Relaxed structures: Pna21 BiInO3(110) on I-42d CuAlTe2(001)

1 cell of BiInO3(110) on 2 of CuAlTe2(001), with [001] along [110]; the film is strained by +3.8% and +2.2% in the plane and −2.2% along its normal. The learned potential PET-MAD placed the film on the substrate, for up to three pairs of terminations. DFT then relaxed up to 6 Å on each side of the interface, with the rest of the substrate held and the rest of the film rigid, and the same atoms of each slab alone.

The interface (14 Al, 20 Bi, 14 Cu, 20 In, 60 O and 28 Te atoms), relaxed in r2SCAN+rVV10:
156
Lattice="6.0173 6.0173 0 -6.0173 6.0173 0 0 0 56" pbc="T T F"
Te -1.604 4.869 7.037
Te 4.414 4.869 7.037
Cu -2.387 3.642 9.035
Cu 3.63 3.642 9.035
Al -0.543 5.573 9.13
Al 5.474 5.573 9.13
Te -1.598 1.603 10.399
Te -4.499 4.511 10.357
Te 1.518 4.511 10.357
Te -1.598 7.62 10.399
Al 0.026 3.001 11.903
Cu -3.025 6.016 11.855
Cu 2.993 6.016 11.855
Al 0.026 9.018 11.903
Te -1.504 4.566 13.385
Te 4.513 4.566 13.385
Te -4.513 7.468 13.385
Te 1.504 7.468 13.385
Cu 0 0 14.88
Al -3.009 3.009 14.88
Al 3.009 3.009 14.88
Cu 0 6.017 14.88
Te -1.451 1.504 16.375
Te 1.451 4.513 16.375
Te -1.451 7.522 16.375
Te 1.451 10.53 16.375
Cu 0 3.009 17.87
Al -3.009 6.017 17.87
Al 3.009 6.017 17.87
Cu 0 9.026 17.87
Te 1.504 1.558 19.366
Te -1.504 4.459 19.366
Te 1.504 7.575 19.366
Te -1.504 10.477 19.366
Al 0 0 20.861
Cu -3.009 3.009 20.861
Cu 3.009 3.009 20.861
Al 0 6.017 20.861
Te -4.459 4.513 22.356
Te 1.558 4.513 22.356
Te -1.558 7.522 22.356
Te 4.459 7.522 22.356
Al -0.103 3.098 23.783
Cu -3.031 6.043 23.814
Al 0.099 8.934 23.861
Cu 3.13 5.947 24.003
Te 1.22 1.353 25.16
Te -1.522 4.646 25.347
Te 1.721 7.66 25.496
Te -1.373 10.346 25.496
Cu 0.439 5.726 26.463
Al -3.136 8.608 26.715
Al -3.421 3.788 27.103
Cu 0.535 11.42 27.168
Te 2.007 4.603 28.121
Bi -0.581 2.312 28.274
Te -3.27 6.338 28.279
O -2.749 2.956 28.504
O 5.191 6.277 28.504
Bi -0.688 9.185 29.242
O 0.655 7.701 30.006
O -2.078 7.779 30.243
O 0.835 10.497 30.153
O 0.291 2.132 30.291
In 2.341 8.967 30.505
In 2.186 3.226 30.633
In 5.293 6.098 30.637
In -0.692 6.143 30.712
O 4.168 4.297 30.839
O -2.024 4.478 31.198
O 3.787 7.608 31.244
O 0.929 4.864 31.295
Bi -0.848 2.906 32.309
Bi -3.819 5.663 32.392
O -0.006 0.274 32.643
O -3.402 8.631 32.642
O 1.718 9.601 32.597
O -0.667 6.953 32.658
Bi 1.813 6.121 32.938
Bi -1.299 9.148 32.867
O 3.489 4.941 33.968
O 0.593 4.727 34.083
O -1.989 2.202 34.237
O -2.83 5.256 34.365
In 2.073 3.244 34.636
In 5.087 6.241 34.607
In -0.942 6.265 34.611
In 2.093 9.244 34.632
O 1.086 7.358 34.877
O -1.968 8.205 35.005
O 0.789 1.631 35.269
O 0.529 10.773 35.276
Bi -4.048 6.013 36.334
Bi -1.023 2.938 36.368
O 2.184 4.118 36.588
O -0.523 5.773 36.642
O 4.434 6.833 36.602
O -3.253 3.513 36.656
Bi 1.592 6.358 36.877
Bi -1.36 9.344 36.906
O -2.607 7.889 37.96
O 0.288 8.147 37.97
O -5.181 5.394 38.239
O -0.005 2.43 38.367
In 1.883 3.44 38.612
In -1.119 6.436 38.637
In 4.919 6.419 38.633
In 1.895 9.433 38.608
O 3.911 4.532 38.878
O 0.857 5.38 39.007
O -2.403 4.823 39.271
O 3.354 7.948 39.278
Bi -1.223 3.188 40.336
Bi -4.215 6.13 40.37
O 2.302 2.948 40.643
O -1.008 7.31 40.59
O 1.242 10.025 40.603
O -0.428 0.687 40.657
Bi 1.465 6.518 40.907
Bi -1.6 9.55 40.879
O 0.218 5.064 41.961
O 3.114 5.321 41.971
O -2.356 2.568 42.24
O -3.197 5.622 42.368
In 1.706 3.61 42.638
In -1.309 6.631 42.613
In 4.72 6.608 42.609
In 1.727 9.611 42.635
O 0.719 7.724 42.879
O -2.334 8.572 43.008
O 0.159 11.124 43.22
O 0.398 2.003 43.284
Bi -1.385 3.25 44.343
Bi -4.443 6.318 44.379
O -3.584 3.904 44.596
O 1.771 4.449 44.612
O -0.969 6.228 44.639
O 4.022 7.181 44.556
Bi 1.098 6.713 44.874
Bi -1.661 9.65 44.915
O -2.95 8.223 45.868
O 0.028 8.496 45.942
O 0.337 11.542 46.138
O -0.336 2.557 46.45
In 4.553 6.692 46.542
In 1.532 3.69 46.57
In 1.632 9.798 46.553
In -1.575 6.833 46.807
O 3.605 4.858 47.031
O -0.066 5.252 47.044
O 3.154 8.338 47.209
O -2.824 5.087 47.261
Bi -1.351 3.763 48.047
O -1.453 7.996 48.503
O 1.754 3.291 48.57
Bi 3.691 3.742 48.966

The strained slab of Pna21 BiInO3(110) alone (20 Bi, 20 In and 60 O atoms), relaxed in r2SCAN+rVV10:
100
Lattice="6.0173 6.0173 0 -6.0173 6.0173 0 0 0 34.56" pbc="T T F"
Bi -0.785 2.201 6.95
O 4.769 6.281 7.347
O -2.539 3.087 7.423
Bi -0.752 9.194 7.854
O 0.564 7.72 8.648
O -2.198 7.674 8.685
O 0.35 2.105 8.864
O 0.728 10.485 8.853
In 2.307 8.97 9.115
In 5.194 6.052 9.343
In 2.184 3.055 9.365
In -0.739 6.156 9.358
O 4.059 4.183 9.458
O 0.999 4.852 9.769
O -2.04 4.553 9.979
O 3.71 7.594 10.028
Bi -0.888 2.863 10.986
Bi -3.816 5.63 11.04
O -0.068 0.294 11.3
O -0.645 6.97 11.306
O -3.355 8.549 11.35
O 1.698 9.583 11.262
Bi 1.807 6.089 11.521
Bi -1.264 9.15 11.56
O 3.488 4.929 12.611
O 0.585 4.695 12.683
O -1.975 2.194 12.893
O -2.816 5.247 13.021
In 2.087 3.235 13.291
In 5.101 6.233 13.262
In -0.928 6.257 13.266
In 2.107 9.236 13.288
O 1.1 7.349 13.532
O -1.954 8.197 13.661
O 0.803 1.623 13.925
O 0.543 10.765 13.932
Bi -1.009 2.929 15.024
Bi -4.034 6.005 14.99
O 2.198 4.11 15.244
O -3.239 3.504 15.312
O -0.509 5.765 15.297
O 4.448 6.824 15.257
Bi 1.606 6.349 15.533
Bi -1.346 9.335 15.561
O -2.593 7.881 16.615
O 0.303 8.139 16.626
O -5.167 5.386 16.894
O 0.009 2.422 17.022
In 1.897 3.431 17.267
In -1.105 6.427 17.292
In 4.933 6.411 17.289
In 1.909 9.425 17.264
O 3.925 4.524 17.534
O 0.872 5.371 17.662
O -2.388 4.815 17.926
O 3.369 7.939 17.933
Bi -1.209 3.179 18.991
Bi -4.2 6.121 19.025
O -0.994 7.302 19.245
O -0.413 0.679 19.313
O 2.316 2.939 19.298
O 1.256 10.016 19.259
Bi -1.586 9.541 19.534
Bi 1.479 6.51 19.563
O 0.232 5.055 20.617
O 3.128 5.313 20.627
O -2.341 2.56 20.896
O -3.183 5.614 21.024
In 1.72 3.602 21.294
In -1.295 6.623 21.269
In 4.734 6.599 21.265
In 1.741 9.603 21.29
O 0.733 7.716 21.535
O -2.32 8.563 21.664
O 0.412 1.995 21.939
O 0.173 11.116 21.876
Bi -1.371 3.242 22.998
Bi -4.429 6.31 23.035
O 4.036 7.173 23.211
O -3.57 3.896 23.251
O 1.785 4.441 23.267
O -0.955 6.22 23.295
Bi 1.112 6.705 23.529
Bi -1.647 9.642 23.571
O -2.936 8.215 24.524
O 0.042 8.488 24.598
O 0.351 11.534 24.793
O -0.322 2.549 25.106
In 1.546 3.682 25.226
In 4.568 6.684 25.198
In 1.646 9.79 25.209
In -1.561 6.825 25.462
O 3.619 4.85 25.687
O -0.052 5.243 25.699
O -2.81 5.078 25.916
O 3.168 8.33 25.865
Bi -1.337 3.755 26.702
O 1.769 3.282 27.226
O -1.439 7.988 27.159
Bi 3.705 3.734 27.622

The interface (14 Al, 20 Bi, 14 Cu, 20 In, 60 O and 28 Te atoms), relaxed in r2SCAN+rVV10:
156
Lattice="6.0173 6.0173 0 -6.0173 6.0173 0 0 0 56" pbc="T T F"
Te -1.604 4.869 6.973
Te 4.414 4.869 6.973
Cu -2.387 3.642 8.971
Cu 3.63 3.642 8.971
Al -0.543 5.573 9.066
Al 5.474 5.573 9.066
Te -1.598 1.603 10.335
Te -4.499 4.511 10.292
Te 1.518 4.511 10.292
Te -1.598 7.62 10.335
Al 0.026 3.001 11.839
Cu -3.025 6.016 11.791
Cu 2.993 6.016 11.791
Al 0.026 9.018 11.839
Te -1.504 4.566 13.321
Te 4.513 4.566 13.321
Te -4.513 7.468 13.321
Te 1.504 7.468 13.321
Cu 0 0 14.816
Al -3.009 3.009 14.816
Al 3.009 3.009 14.816
Cu 0 6.017 14.816
Te -1.451 1.504 16.311
Te 1.451 4.513 16.311
Te -1.451 7.522 16.311
Te 1.451 10.53 16.311
Cu 0 3.009 17.806
Al -3.009 6.017 17.806
Al 3.009 6.017 17.806
Cu 0 9.026 17.806
Te 1.504 1.558 19.301
Te -1.504 4.459 19.301
Te 1.504 7.575 19.301
Te -1.504 10.477 19.301
Al 0 0 20.796
Cu -3.009 3.009 20.796
Cu 3.009 3.009 20.796
Al 0 6.017 20.796
Te -4.459 4.513 22.291
Te 1.558 4.513 22.291
Te -1.558 7.522 22.291
Te 4.459 7.522 22.291
Cu -3.097 6.109 23.718
Al 0.049 2.962 23.793
Al -0.054 9.084 23.793
Cu 3.101 5.917 23.86
Te -1.55 4.64 25.135
Te 1.52 7.505 25.248
Te -4.635 7.333 25.307
Te -1.45 10.491 25.478
Cu 0.214 5.761 26.471
Al -2.841 2.947 26.61
Al -2.972 8.74 26.753
O -2.354 7.663 27.992
Te -1.148 1.699 28.118
Te 1.639 4.579 28.12
Cu -2.56 3.609 28.872
O -3.857 4.988 29.028
Bi -3.89 7.123 29.337
Bi -1.387 10.533 29.575
O 0.115 9.018 30.447
O -2.652 9.064 30.584
O 3.254 5.93 30.797
O -2.431 3.332 30.938
In -1.278 1.464 31.041
In -4.302 4.329 31.015
In 1.684 4.395 30.955
In -1.131 7.541 31.176
O -0.065 11.664 31.205
O -2.98 6.414 31.295
O 0.051 5.811 31.62
O 0.267 2.925 31.679
Bi -1.16 4.226 32.677
Bi 1.949 7.004 32.814
O 2.318 4.904 33.054
O 4.098 7.569 33.117
O -1.354 8.348 33.105
O 1.36 9.988 33.084
Bi -0.706 10.594 33.295
Bi -3.791 7.542 33.353
O -2.589 6.075 34.383
O -5.456 6.32 34.41
O -0.005 3.561 34.668
O 0.836 6.615 34.796
In -1.064 1.583 35.037
In -1.052 7.624 35.041
In -4.067 4.603 35.066
In 1.93 4.586 35.063
O -3.08 8.717 35.307
O -0.026 9.564 35.436
O -2.784 2.991 35.7
O 3.494 6.115 35.707
Bi -0.972 4.297 36.799
Bi 2.054 7.372 36.765
O -0.411 2.175 37.032
O -4.178 5.478 37.019
O 1.259 4.872 37.087
O -1.471 7.132 37.072
Bi -3.586 7.717 37.308
Bi -0.634 10.703 37.336
O 0.613 9.248 38.39
O -2.283 9.506 38.401
O 3.187 6.753 38.669
O -1.99 3.789 38.797
In -3.878 4.799 39.042
In 2.128 4.775 39.038
In -0.896 1.761 39.064
In -0.875 7.795 39.067
O 0.112 11.909 39.309
O -2.852 6.739 39.437
O 0.668 3.289 39.708
O 0.408 6.182 39.701
Bi -0.771 4.547 40.766
Bi 2.22 7.489 40.8
O 2.781 5.367 41.034
O -0.987 8.669 41.02
O -1.567 2.046 41.088
O -4.296 4.307 41.073
Bi -3.459 7.877 41.338
Bi -0.394 10.909 41.309
O -2.212 6.423 42.391
O -5.108 6.681 42.402
O 0.361 3.928 42.67
O 1.202 6.981 42.798
In -0.697 1.95 43.04
In -0.686 7.99 43.044
In -3.7 4.969 43.068
In 2.296 4.953 43.065
O -2.713 9.083 43.31
O 0.34 9.931 43.438
O -2.413 3.363 43.715
O 3.846 6.503 43.716
Bi 2.412 7.755 44.746
Bi -0.557 4.613 44.851
O -3.89 5.804 44.975
O -1.157 7.428 44.994
O -0.135 2.498 45.097
O 1.653 5.176 45.115
Bi -3.26 8.045 45.311
Bi -0.306 10.972 45.422
O -1.948 9.754 46.441
O 0.91 9.497 46.499
O 3.503 7.184 46.723
O -1.771 4.32 46.986
In -3.603 5.319 47.004
In -0.633 8.013 46.986
In -0.387 1.912 47.14
In 2.473 5.02 47.108
O -5.515 6.091 47.253
O -2.569 7.151 47.333
O 0.894 3.64 47.61
O 0.54 6.454 47.681
Bi -0.518 4.725 48.677
Bi 2.77 7.707 48.71
O -1.26 2.439 48.957
O 2.983 5.711 48.994

The strained slab of Pna21 BiInO3(110) alone (20 Bi, 20 In and 60 O atoms), relaxed in r2SCAN+rVV10:
100
Lattice="6.0173 6.0173 0 -6.0173 6.0173 0 0 0 33.6" pbc="T T F"
O -4.549 5.147 6.892
O -1.806 6.917 6.863
Bi -3.804 7.132 7.15
Bi -0.837 10.409 7.185
O 0.261 9 8.235
O -2.556 9.365 8.177
O 2.78 6.447 8.526
O -2.207 3.379 8.623
In -4.043 4.285 8.725
In -1.122 7.424 8.753
In -1.406 1.471 8.855
In 1.903 4.518 8.872
O 5.599 5.641 8.868
O -3.285 6.413 9.137
O 0.405 2.97 9.341
O 0.158 5.822 9.404
Bi -1.044 4.194 10.425
Bi 1.891 7.138 10.549
O -1.275 8.258 10.741
O 1.398 10.034 10.763
O 2.488 5.028 10.858
O 4.112 7.736 10.883
Bi -0.716 10.447 11.014
Bi -3.864 7.494 11.126
O -2.601 6.06 12.13
O -5.468 6.297 12.143
O -0.004 3.539 12.415
O 0.837 6.592 12.543
In -1.063 1.561 12.784
In -4.066 4.58 12.813
In 1.931 4.564 12.81
In -1.051 7.602 12.788
O -3.079 8.694 13.054
O -0.025 9.542 13.183
O -2.783 2.968 13.447
O 3.495 6.092 13.454
Bi -0.97 4.274 14.546
Bi 2.055 7.35 14.512
O -0.41 2.152 14.78
O 1.26 4.849 14.834
O -4.177 5.455 14.766
O -1.47 7.11 14.819
Bi -3.585 7.695 15.055
Bi -0.633 10.68 15.083
O 0.614 9.226 16.137
O -2.282 9.484 16.148
O 3.188 6.731 16.416
O -1.989 3.767 16.544
In -0.895 1.738 16.811
In -3.876 4.776 16.79
In 2.129 4.753 16.785
In -0.874 7.772 16.814
O 0.113 11.886 17.056
O -2.851 6.716 17.184
O 0.409 6.16 17.448
O 0.67 3.267 17.455
Bi -0.77 4.524 18.513
Bi 2.221 7.466 18.547
O -1.566 2.024 18.835
O 2.782 5.344 18.781
O -0.985 8.647 18.767
O 1.722 10.302 18.82
Bi -3.458 7.855 19.085
Bi -0.393 10.886 19.056
O -2.211 6.4 20.139
O -5.107 6.658 20.149
O 0.362 3.905 20.418
O 1.203 6.959 20.546
In -0.696 1.927 20.787
In -3.699 4.947 20.816
In 2.297 4.93 20.812
In -0.685 7.968 20.791
O -2.712 9.061 21.057
O 0.341 9.908 21.186
O -2.412 3.341 21.463
O 3.847 6.48 21.463
Bi 2.413 7.733 22.493
Bi -0.556 4.591 22.598
O -3.889 5.782 22.722
O -1.156 7.406 22.741
O -0.134 2.475 22.844
O 1.655 5.154 22.862
Bi -3.259 8.022 23.058
Bi -0.304 10.949 23.169
O 0.911 9.475 24.246
O -1.947 9.731 24.188
O 3.504 7.161 24.47
O -1.77 4.298 24.733
In -0.632 7.99 24.733
In -3.602 5.297 24.752
In -0.386 1.889 24.887
In 2.474 4.997 24.855
O -5.514 6.069 25
O -2.568 7.128 25.08
O 0.895 3.617 25.357
O 0.541 6.431 25.428
Bi -0.517 4.703 26.424
Bi 2.771 7.685 26.457
O -1.259 2.417 26.704
O 2.984 5.688 26.741

The interface (14 Al, 20 Bi, 14 Cu, 20 In, 60 O and 28 Te atoms), relaxed in r2SCAN+rVV10:
156
Lattice="6.0173 6.0173 0 -6.0173 6.0173 0 0 0 56" pbc="T T F"
Te -1.604 4.869 7.138
Te 4.414 4.869 7.138
Cu -2.387 3.642 9.136
Cu 3.63 3.642 9.136
Al -0.543 5.573 9.231
Al 5.474 5.573 9.231
Te -1.598 1.603 10.5
Te -4.499 4.511 10.457
Te 1.518 4.511 10.457
Te -1.598 7.62 10.5
Al 0.026 3.001 12.004
Cu -3.025 6.016 11.956
Cu 2.993 6.016 11.956
Al 0.026 9.018 12.004
Te -1.504 4.566 13.486
Te 4.513 4.566 13.486
Te -4.513 7.468 13.486
Te 1.504 7.468 13.486
Cu 0 0 14.981
Al -3.009 3.009 14.981
Al 3.009 3.009 14.981
Cu 0 6.017 14.981
Te -1.451 1.504 16.476
Te 1.451 4.513 16.476
Te -1.451 7.522 16.476
Te 1.451 10.53 16.476
Cu 0 3.009 17.971
Al -3.009 6.017 17.971
Al 3.009 6.017 17.971
Cu 0 9.026 17.971
Te 1.504 1.558 19.466
Te -1.504 4.459 19.466
Te 1.504 7.575 19.466
Te -1.504 10.477 19.466
Al 0 0 20.961
Cu -3.009 3.009 20.961
Cu 3.009 3.009 20.961
Al 0 6.017 20.961
Te -4.459 4.513 22.456
Te 1.558 4.513 22.456
Te -1.558 7.522 22.456
Te 4.459 7.522 22.456
Al -0.116 3.074 23.915
Cu -2.833 5.847 23.909
Al 0.093 8.943 23.979
Cu 3.02 5.945 24.091
Te -4.36 7.605 25.032
Te -1.227 10.679 25.495
Te -1.375 4.645 25.629
Te 1.692 7.626 25.64
Al 2.327 3.954 25.975
Cu -5.501 6.06 26.667
Cu 0.765 5.692 27.147
Al -2.916 3.327 27.404
Te 1.443 3.502 28.279
Te -3.889 5.565 28.46
O 3.063 8.213 28.723
O 0.407 6.465 29.021
Bi 3.79 5.564 29.232
Bi 0.617 8.544 29.191
O -1.217 9.845 30.201
O 5.179 6.767 30.373
In 0.534 5.242 30.748
In -2.306 2.363 30.822
O -1.344 4.187 30.802
O 1.609 3.287 30.869
O 2.603 6.162 30.935
In -5.348 5.393 31.019
In -2.516 8.371 31.097
O 1.554 9.159 31.064
O -0.998 6.952 31.541
O -3.818 6.667 31.741
Bi -2.089 5.406 32.603
Bi 0.856 2.545 32.766
O 0.363 4.803 32.923
O 3.979 7.918 32.9
O -0.279 11.163 32.9
O 3.045 3.073 33.047
Bi 3.559 5.791 33.127
Bi 0.529 8.645 33.325
O 1.982 9.933 34.255
O 1.729 7.093 34.361
O -1.501 6.505 34.563
O -4.554 7.346 34.691
In 0.477 5.446 34.932
In 0.454 11.475 34.936
In -2.526 8.44 34.958
In 3.475 8.461 34.961
O -0.639 9.447 35.202
O 4.531 6.484 35.331
O -0.93 3.727 35.595
O 1.963 3.987 35.602
Bi 0.705 2.547 36.66
Bi -2.237 5.538 36.694
O -0.114 6.099 36.928
O 2.6 8.349 36.914
O -2.811 7.769 36.982
O 0.945 11.056 36.967
Bi 3.392 5.876 37.232
Bi 0.36 8.941 37.203
O 4.847 7.123 38.285
O -1.428 10.245 38.296
O 1.324 3.679 38.564
O -1.729 4.521 38.692
In -2.715 8.638 38.934
In 3.279 8.65 38.938
In 0.299 5.614 38.959
In 0.283 11.652 38.962
O 2.186 6.622 39.204
O 1.339 9.675 39.332
O -4.122 6.918 39.596
O -1.229 7.179 39.603
Bi 0.589 2.713 40.695
Bi -2.486 5.739 40.661
O 2.711 3.273 40.929
O 5.425 5.524 40.915
O 0.014 4.943 40.983
O 3.771 8.231 40.968
Bi 3.186 6.116 41.205
Bi 0.2 9.068 41.233
O 1.397 7.419 42.297
O 1.655 10.315 42.287
O -1.867 6.871 42.566
O 1.096 1.695 42.694
In 0.111 5.813 42.935
In 0.087 11.842 42.939
In -2.893 8.806 42.96
In 3.108 8.827 42.964
O -1.006 9.814 43.205
O 4.164 6.85 43.334
O -1.241 4.046 43.515
O 1.582 4.319 43.636
Bi 0.31 2.85 44.555
Bi -2.614 5.828 44.663
O -5.407 5.435 44.92
O -0.494 6.368 44.948
O -3.25 8.031 44.94
O 2.391 8.937 44.941
Bi 0.19 9.325 45.296
Bi 3.136 6.131 45.362
O 4.626 7.334 46.339
O 4.227 4.496 46.441
O -2.202 5.009 46.74
O 0.987 3.977 46.93
In -5.907 5.974 46.933
In -3.112 8.865 46.856
In 0.038 6.191 46.978
O 1.877 7.088 46.978
In 2.938 8.944 47.038
O 1.048 10.122 47.246
O -4.418 7.245 47.732
O -1.643 7.571 47.665
Bi -2.664 5.959 48.584
O -1.919 3.041 48.73
Bi 0.073 3.439 48.868
O -0.42 5.482 48.897

The strained slab of Pna21 BiInO3(110) alone (20 Bi, 20 In and 60 O atoms), relaxed in r2SCAN+rVV10:
100
Lattice="6.0173 6.0173 0 -6.0173 6.0173 0 0 0 33.6" pbc="T T F"
O 3.147 7.944 6.851
Bi 1.108 8.432 6.881
O 0.713 6.438 7.021
Bi 3.625 5.679 7.175
O -1.123 9.948 8.032
O 5.238 6.705 8.074
O 1.756 3.39 8.508
In 0.58 5.288 8.716
In -2.176 2.368 8.775
O -1.261 4.204 8.801
In -2.389 8.456 8.822
O 1.631 9.345 8.807
In 0.509 11.259 8.899
O 2.677 6.159 9.008
O -3.846 6.554 9.287
O -1.02 6.95 9.411
Bi -2.239 5.483 10.384
Bi 0.974 2.554 10.459
O 0.62 4.734 10.811
O 4.028 7.864 10.804
O -2.912 8.964 10.826
O -0.329 11.138 10.809
Bi 3.503 5.743 11.085
Bi 0.512 8.656 11.21
O 1.977 9.938 12.106
O 1.704 7.125 12.243
O -1.5 6.51 12.415
O -4.554 7.351 12.543
In 0.478 5.451 12.784
In -2.525 8.445 12.809
In 3.475 8.466 12.813
In 0.454 11.48 12.788
O -0.638 9.453 13.054
O 4.532 6.489 13.183
O -0.929 3.732 13.447
O 1.964 3.992 13.454
Bi 0.706 2.552 14.511
Bi -2.236 5.544 14.546
O -0.114 6.104 14.779
O -2.811 7.774 14.834
O 2.601 8.354 14.766
O 0.946 11.062 14.819
Bi 3.393 5.881 15.083
Bi 0.361 8.947 15.055
O 4.847 7.128 16.137
O -1.428 10.25 16.147
O 1.325 3.685 16.416
O -1.728 4.526 16.544
In 0.3 5.619 16.811
In -2.714 8.643 16.785
In 3.28 8.655 16.789
In 0.284 11.658 16.814
O 2.187 6.627 17.055
O 1.34 9.681 17.184
O -4.121 6.923 17.448
O -1.228 7.184 17.455
Bi 0.589 2.718 18.547
Bi -2.486 5.744 18.513
O 2.712 3.279 18.78
O 0.015 4.949 18.835
O 5.426 5.529 18.767
O 3.772 8.236 18.82
Bi 3.187 6.121 19.056
Bi 0.201 9.073 19.084
O 1.398 7.424 20.148
O 1.655 10.32 20.138
O -1.867 6.876 20.417
O 1.097 1.7 20.545
In 0.112 5.818 20.786
In -2.892 8.811 20.812
In 3.109 8.832 20.815
In 0.088 11.847 20.79
O -1.005 9.819 21.056
O 4.165 6.855 21.185
O -1.24 4.051 21.366
O 1.583 4.324 21.487
Bi 0.31 2.855 22.407
Bi -2.613 5.833 22.515
O -5.407 5.44 22.772
O -0.493 6.373 22.8
O -3.249 8.036 22.791
O 2.392 8.942 22.792
Bi 0.19 9.33 23.148
Bi 3.137 6.136 23.213
O 4.627 7.339 24.19
O 4.228 4.501 24.293
O -2.201 5.014 24.591
In -3.111 8.87 24.707
O 0.988 3.982 24.781
In -5.907 5.979 24.785
In 0.039 6.196 24.83
O 1.878 7.093 24.83
In 2.939 8.949 24.89
O 1.049 10.127 25.097
O -1.642 7.576 25.517
O -4.417 7.25 25.584
Bi -2.663 5.964 26.435
O -1.918 3.046 26.581
Bi 0.074 3.444 26.719
O -0.42 5.487 26.748
